Relaxed structures from a DFT study of these cases:
- the etch step (*Ge)(*Si)(*SiH)SiH + H(g) → (*Ge)(*Si)SiH2 + *SiH• (H• breaking the Si-Si dimer bond; Ge in place of one of the site's Si neighbours) on Si(100)-(2×1), with one H on each dimer atom
- the etch step H(g) → H (on the site's own Si), with the surface's Ge-Si parted (the first reaction of H• near the Si-Si dimer bond of (*Ge)(*Si)(*SiH)SiH; Ge in place of one of the site's Si neighbours) on Si(100)-(2×1), with one H on each dimer atom

They can include metastable forms and reference structures, such as a clean host or a free molecule. Learned potentials proposed many of the starting structures, and made any amorphous part.

A slab (GeH25Si55, net moment 1 μB), relaxed in r2SCAN+rVV10 with the first 32 atoms held:
81
Lattice="10.8715 0 0 0 10.8715 0 0 0 25" pbc="T T F"
H 0.806 0.806 6.005
H 6.239 0.804 6
H 1.912 1.912 6.005
H 7.35 1.914 6
H 3.524 3.524 6.005
H 8.957 3.522 6
H 4.63 4.63 6.005
H 10.068 4.632 6
H 0.804 6.239 6
H 6.242 6.242 6.005
H 7.348 7.348 6.005
H 1.914 7.35 6
H 3.522 8.957 6
H 8.959 8.959 6.005
H 4.632 10.068 6
H 10.066 10.066 6.005
Si 0 0 6.928
Si 5.436 0 6.928
Si 2.718 2.718 6.928
Si 8.154 2.718 6.928
Si 0 5.436 6.928
Si 5.436 5.436 6.928
Si 2.718 8.154 6.928
Si 8.154 8.154 6.928
Si 4.077 1.359 8.287
Si 9.513 1.359 8.287
Si 1.359 4.077 8.287
Si 6.795 4.077 8.287
Si 4.077 6.795 8.287
Si 9.513 6.795 8.287
Si 1.359 9.513 8.287
Si 6.795 9.513 8.287
Si 8.13 0.027 9.643
Si 5.462 2.697 9.64
Si 10.857 2.739 9.642
Si 8.157 5.42 9.636
Si 2.696 5.46 9.645
Si 0.027 8.135 9.639
Si 5.41 8.174 9.651
Si 2.746 10.835 9.652
Si 1.375 1.362 10.922
Si 4.091 4.088 10.914
Si 6.781 6.791 10.936
Si 9.523 9.522 10.91
Si 9.496 4.077 11.049
Si 6.793 1.363 11.083
Si 1.359 6.801 11.081
Si 4.073 9.489 11.113
Si 0.017 0 12.235
Si 2.751 2.729 12.229
Si 8.152 8.173 12.217
Si 5.432 5.421 12.271
Si 10.813 5.472 12.428
Si 5.428 0.012 12.487
Si 8.175 2.717 12.472
Si 2.715 8.114 12.536
Si 9.598 1.278 13.721
Si 4.005 1.456 13.739
Ge 1.346 3.991 13.655
Si 6.761 4.144 13.728
Si 9.428 6.898 13.711
Si 6.884 9.463 13.704
Si 1.29 9.591 13.74
Si 4.162 6.674 13.805
Si 7.658 5.963 14.94
Si 5.973 7.687 14.92
Si 10.361 8.673 14.946
Si 8.66 10.373 14.94
Si 2.216 0.515 14.956
Si 0.497 2.193 14.968
Si 5.073 3.127 15.009
Si 3.81 5.076 15.55
H 2.466 4.878 16.155
H 2.604 0.136 16.347
H 5.615 2.573 16.286
H 8.045 5.597 16.334
H 5.612 8.077 16.314
H 10.726 8.28 16.34
H 8.273 10.756 16.33
H 0.111 2.588 16.354
H 4.64 5.641 16.666

A slab (GeH25Si55, net moment 1 μB), relaxed in r2SCAN+rVV10 with the first 32 atoms held:
81
Lattice="10.8715 0 0 0 10.8715 0 0 0 25" pbc="T T F"
H 0.806 0.806 6.006
H 6.239 0.804 6
H 1.912 1.912 6.006
H 7.35 1.914 6
H 3.524 3.524 6.006
H 8.957 3.522 6
H 4.63 4.63 6.006
H 10.068 4.632 6
H 0.804 6.239 6
H 6.242 6.242 6.006
H 7.348 7.348 6.006
H 1.914 7.35 6
H 3.522 8.957 6
H 8.959 8.959 6.006
H 4.632 10.068 6
H 10.066 10.066 6.006
Si 0 0 6.928
Si 5.436 0 6.928
Si 2.718 2.718 6.928
Si 8.154 2.718 6.928
Si 0 5.436 6.928
Si 5.436 5.436 6.928
Si 2.718 8.154 6.928
Si 8.154 8.154 6.928
Si 4.077 1.359 8.287
Si 9.513 1.359 8.287
Si 1.359 4.077 8.287
Si 6.795 4.077 8.287
Si 4.077 6.795 8.287
Si 9.513 6.795 8.287
Si 1.359 9.513 8.287
Si 6.795 9.513 8.287
Si 8.13 0.025 9.643
Si 5.462 2.693 9.645
Si 10.866 2.735 9.644
Si 8.159 5.419 9.643
Si 2.693 5.46 9.646
Si 0.023 8.133 9.641
Si 5.419 8.16 9.642
Si 2.734 10.864 9.644
Si 4.079 4.075 10.918
Si 9.513 9.515 10.916
Si 1.382 1.382 10.958
Si 9.514 4.079 11.043
Si 6.77 6.772 10.957
Si 4.074 9.508 11.043
Si 6.797 1.359 11.089
Si 1.356 6.799 11.083
Si 0.005 0.003 12.234
Si 8.147 8.155 12.229
Si 2.764 2.744 12.288
Si 5.398 5.4 12.294
Si 10.832 5.445 12.449
Si 8.188 2.725 12.457
Si 2.725 8.177 12.457
Si 5.43 10.838 12.453
Si 9.592 1.282 13.723
Si 4.019 1.382 13.728
Si 6.764 4.135 13.73
Si 4.133 6.76 13.736
Si 9.427 6.876 13.718
Si 6.869 9.435 13.718
Si 1.282 9.584 13.72
Ge 1.399 4.038 13.768
Si 5.945 7.656 14.949
Si 10.356 8.666 14.936
Si 8.653 10.369 14.932
Si 2.212 0.487 14.956
Si 0.496 2.178 14.979
Si 5.407 2.742 14.997
Si 7.649 5.949 14.952
Si 2.687 5.529 15.109
H 1.731 6.492 15.734
H 6.154 2 16.058
H 3.396 4.822 16.211
H 2.594 0.097 16.345
H 8.034 5.58 16.346
H 5.576 8.04 16.344
H 10.721 8.296 16.335
H 8.279 10.742 16.328
H 0.113 2.531 16.378

A slab (GeH25Si55, net moment 1 μB), relaxed in r2SCAN+rVV10 with the first 32 atoms held:
81
Lattice="10.8715 0 0 0 10.8715 0 0 0 25" pbc="T T F"
H 0.806 0.806 6.005
H 6.239 0.804 6
H 1.912 1.912 6.005
H 7.35 1.914 6
H 3.524 3.524 6.005
H 8.957 3.522 6
H 4.63 4.63 6.005
H 10.068 4.632 6
H 0.804 6.239 6
H 6.242 6.242 6.005
H 7.348 7.348 6.005
H 1.914 7.35 6
H 3.522 8.957 6
H 8.959 8.959 6.005
H 4.632 10.068 6
H 10.066 10.066 6.005
Si 0 0 6.928
Si 5.436 0 6.928
Si 2.718 2.718 6.928
Si 8.154 2.718 6.928
Si 0 5.436 6.928
Si 5.436 5.436 6.928
Si 2.718 8.154 6.928
Si 8.154 8.154 6.928
Si 4.077 1.359 8.287
Si 9.513 1.359 8.287
Si 1.359 4.077 8.287
Si 6.795 4.077 8.287
Si 4.077 6.795 8.287
Si 9.513 6.795 8.287
Si 1.359 9.513 8.287
Si 6.795 9.513 8.287
Si 8.13 0.025 9.643
Si 5.463 2.692 9.644
Si 10.867 2.734 9.643
Si 8.16 5.418 9.643
Si 2.692 5.46 9.645
Si 0.022 8.133 9.641
Si 5.419 8.158 9.642
Si 2.735 10.863 9.643
Si 4.079 4.075 10.916
Si 9.513 9.515 10.916
Si 1.383 1.38 10.957
Si 9.515 4.078 11.043
Si 6.771 6.771 10.956
Si 4.075 9.507 11.043
Si 6.797 1.358 11.089
Si 1.355 6.799 11.082
Si 0.004 0.003 12.236
Si 8.146 8.155 12.231
Si 2.764 2.744 12.286
Si 5.398 5.4 12.292
Si 10.832 5.446 12.448
Si 8.187 2.726 12.458
Si 2.724 8.176 12.457
Si 5.428 10.838 12.454
Si 9.591 1.282 13.725
Si 4.02 1.384 13.727
Si 6.763 4.135 13.728
Si 4.133 6.759 13.734
Si 9.427 6.877 13.719
Si 6.867 9.436 13.72
Si 1.283 9.585 13.721
Ge 1.399 4.038 13.764
Si 5.944 7.654 14.948
Si 10.358 8.665 14.937
Si 8.652 10.368 14.935
Si 2.213 0.488 14.956
Si 0.497 2.179 14.978
Si 5.429 2.722 14.996
Si 7.649 5.948 14.952
Si 2.703 5.512 15.107
H 1.757 6.464 15.764
H 6.22 1.933 15.989
H 3.429 4.786 16.185
H 2.595 0.098 16.346
H 8.035 5.58 16.347
H 5.573 8.036 16.343
H 10.725 8.293 16.334
H 8.281 10.74 16.332
H 0.116 2.536 16.376

A slab (GeH25Si55, net moment 1 μB), relaxed in r2SCAN+rVV10 with the first 32 atoms held:
81
Lattice="10.8715 0 0 0 10.8715 0 0 0 25" pbc="T T F"
H 0.806 0.806 6.005
H 6.239 0.804 6
H 1.912 1.912 6.005
H 7.35 1.914 6
H 3.524 3.524 6.005
H 8.957 3.522 6
H 4.63 4.63 6.005
H 10.068 4.632 6
H 0.804 6.239 6
H 6.242 6.242 6.005
H 7.348 7.348 6.005
H 1.914 7.35 6
H 3.522 8.957 6
H 8.959 8.959 6.005
H 4.632 10.068 6
H 10.066 10.066 6.005
Si 0 0 6.928
Si 5.436 0 6.928
Si 2.718 2.718 6.928
Si 8.154 2.718 6.928
Si 0 5.436 6.928
Si 5.436 5.436 6.928
Si 2.718 8.154 6.928
Si 8.154 8.154 6.928
Si 4.077 1.359 8.287
Si 9.513 1.359 8.287
Si 1.359 4.077 8.287
Si 6.795 4.077 8.287
Si 4.077 6.795 8.287
Si 9.513 6.795 8.287
Si 1.359 9.513 8.287
Si 6.795 9.513 8.287
Si 8.13 0.025 9.643
Si 5.462 2.693 9.645
Si 10.866 2.735 9.643
Si 8.159 5.419 9.643
Si 2.693 5.459 9.646
Si 0.023 8.132 9.641
Si 5.418 8.159 9.642
Si 2.734 10.864 9.643
Si 4.079 4.075 10.919
Si 9.513 9.514 10.915
Si 1.382 1.382 10.957
Si 9.514 4.079 11.043
Si 6.769 6.772 10.957
Si 4.074 9.508 11.043
Si 6.797 1.359 11.088
Si 1.356 6.799 11.082
Si 0.005 0.002 12.234
Si 8.147 8.154 12.229
Si 2.764 2.744 12.288
Si 5.399 5.399 12.294
Si 10.832 5.444 12.449
Si 8.188 2.724 12.457
Si 2.725 8.176 12.457
Si 5.431 10.837 12.453
Si 9.592 1.281 13.723
Si 4.02 1.381 13.729
Si 6.765 4.135 13.731
Si 4.133 6.76 13.737
Si 9.427 6.876 13.718
Si 6.869 9.435 13.718
Si 1.283 9.584 13.72
Ge 1.399 4.037 13.768
Si 5.946 7.657 14.949
Si 10.356 8.666 14.936
Si 8.653 10.369 14.933
Si 2.212 0.487 14.956
Si 0.496 2.178 14.979
Si 5.393 2.756 14.997
Si 7.649 5.949 14.952
Si 2.683 5.534 15.109
H 1.722 6.501 15.722
H 6.115 2.037 16.091
H 3.384 4.836 16.222
H 2.594 0.096 16.346
H 8.035 5.582 16.347
H 5.578 8.041 16.344
H 10.721 8.297 16.335
H 8.278 10.743 16.328
H 0.111 2.53 16.378
